Relaxed structures from a DFT study of the aqueous cleavage of the Si-Si bond of Si(OSiH3)2(SiH3)-SiH3 (a cluster model of silicon under its native oxide) by HF; 3 further explicit waters

They can include metastable forms and fragments. Learned potentials proposed many of the starting structures.

The reactants' complex (1 F, 19 H, 5 O and 5 Si atoms, singlet), relaxed in B3LYP-D4 in a continuum of water:
30
pbc="F F F"
Si -2.194 -1.54 0.013
O -1.044 -0.537 -0.647
Si 0.486 -0.568 -1.288
Si 1.251 -2.782 -1.515
O 1.469 0.17 -0.172
Si 2.388 1.538 0.045
Si 0.411 0.685 -3.279
F -2.929 0.966 4.042
O -1.565 2.164 0.267
O -0.893 1.433 2.813
O 0.531 -0.856 2.354
H -2.676 -0.926 1.268
H -3.311 -1.678 -0.949
H -1.584 -2.865 0.275
H 0.283 -3.592 -2.299
H 2.552 -2.758 -2.233
H 1.446 -3.407 -0.18
H 2.032 2.526 -1
H 3.82 1.178 -0.064
H 2.097 2.075 1.391
H -0.254 1.993 -3.041
H -0.37 -0.079 -4.288
H 1.78 0.921 -3.805
H -2.081 1.152 3.516
H -0.973 2.786 -0.183
H -1.427 1.311 -0.186
H -0.369 0.601 2.687
H -1.109 1.747 1.898
H 1.017 -0.605 1.546
H 1.217 -1.053 3.01

The products' complex (1 F, 19 H, 5 O and 5 Si atoms, singlet), relaxed in B3LYP-D4 in a continuum of water:
30
pbc="F F F"
Si -0.343 -2.126 2.694
O -0.811 -2.032 1.115
Si -0.624 -1.482 -0.4
Si 1.512 -1.804 -1.289
O -1.192 0.029 -0.557
Si -1.926 1.347 0.114
Si -0.931 0.689 -3.798
F -1.652 -2.4 -1.268
O 2.022 2.198 -0.723
O 1.42 0.249 1.16
O 0.361 1.907 3.084
H -1.096 -3.246 3.304
H 1.109 -2.396 2.788
H -0.676 -0.867 3.397
H 2.022 -0.557 -1.902
H 1.455 -2.861 -2.333
H 2.436 -2.251 -0.218
H -1.072 2.533 -0.111
H -2.12 1.125 1.566
H -3.238 1.544 -0.543
H -0.487 -0.709 -3.58
H -2.338 0.845 -3.362
H -0.827 1.007 -5.244
H -0.427 1.466 3.439
H 1.812 1.476 -0.084
H 1.447 2.022 -1.482
H 1.067 0.817 1.887
H 2.216 -0.16 1.528
H -0.061 1.615 -3.035
H 0.942 2.021 3.853

An intermediate (1 F, 19 H, 5 O and 5 Si atoms, singlet), relaxed in B3LYP-D4 in a continuum of water:
30
pbc="F F F"
Si -3.135 1.715 1.984
O -1.909 0.765 1.448
Si -0.576 0.984 0.441
Si -0.895 0.677 -1.874
O -0.124 -0.784 0.716
Si -0.965 -1.876 1.626
Si 1.415 1.772 1.419
F -1.015 2.707 0.196
O 3.109 0.338 -1.663
O 1.868 -1.642 -0.54
O 0.858 -3.139 -2.396
H -2.636 2.861 2.784
H -3.986 0.866 2.854
H -3.965 2.228 0.865
H -2.118 1.381 -2.357
H -1.009 -0.746 -2.308
H 0.251 1.258 -2.639
H -2.341 -2.104 1.122
H -0.22 -3.16 1.516
H -1.022 -1.503 3.06
H 2.408 0.721 1.784
H 1.088 2.509 2.677
H 2.122 2.747 0.538
H 0.187 -2.625 -2.875
H 3.726 0.802 -1.074
H 2.495 1.023 -1.976
H 1.041 -1.274 -0.001
H 2.353 -0.854 -0.962
H 1.505 -2.225 -1.291
H 1.492 -3.422 -3.075

An intermediate (1 F, 19 H, 5 O and 5 Si atoms, singlet), relaxed in B3LYP-D4 in a continuum of water:
30
pbc="F F F"
Si 1.986 -1.353 -0.972
O 0.694 -1.527 0.04
Si -0.861 -1.552 0.466
Si -2.309 -2.442 -1.146
O -1.264 -0.074 1.06
Si -2.501 1.051 1.081
Si -0.513 1.298 -2.326
F -0.916 -2.525 1.768
O 3.049 -0.348 2.328
O 1.047 1.241 1.94
O 1.401 2.635 -0.053
H 1.534 -1.424 -2.379
H 2.651 -0.06 -0.71
H 2.926 -2.464 -0.693
H -3.412 -1.498 -1.439
H -2.886 -3.704 -0.61
H -1.545 -2.749 -2.378
H -3.413 0.725 2.201
H -3.232 1.008 -0.202
H -1.873 2.371 1.295
H -1.829 1.954 -2.732
H -0.014 0.976 -3.731
H -1.087 -0.081 -2.014
H 1.224 1.872 1.063
H 3.816 -0.101 1.787
H 3.366 -0.305 3.245
H 0.26 0.689 1.723
H 1.841 0.616 2.083
H 0.801 2.239 -0.796
H 1.057 3.531 0.102
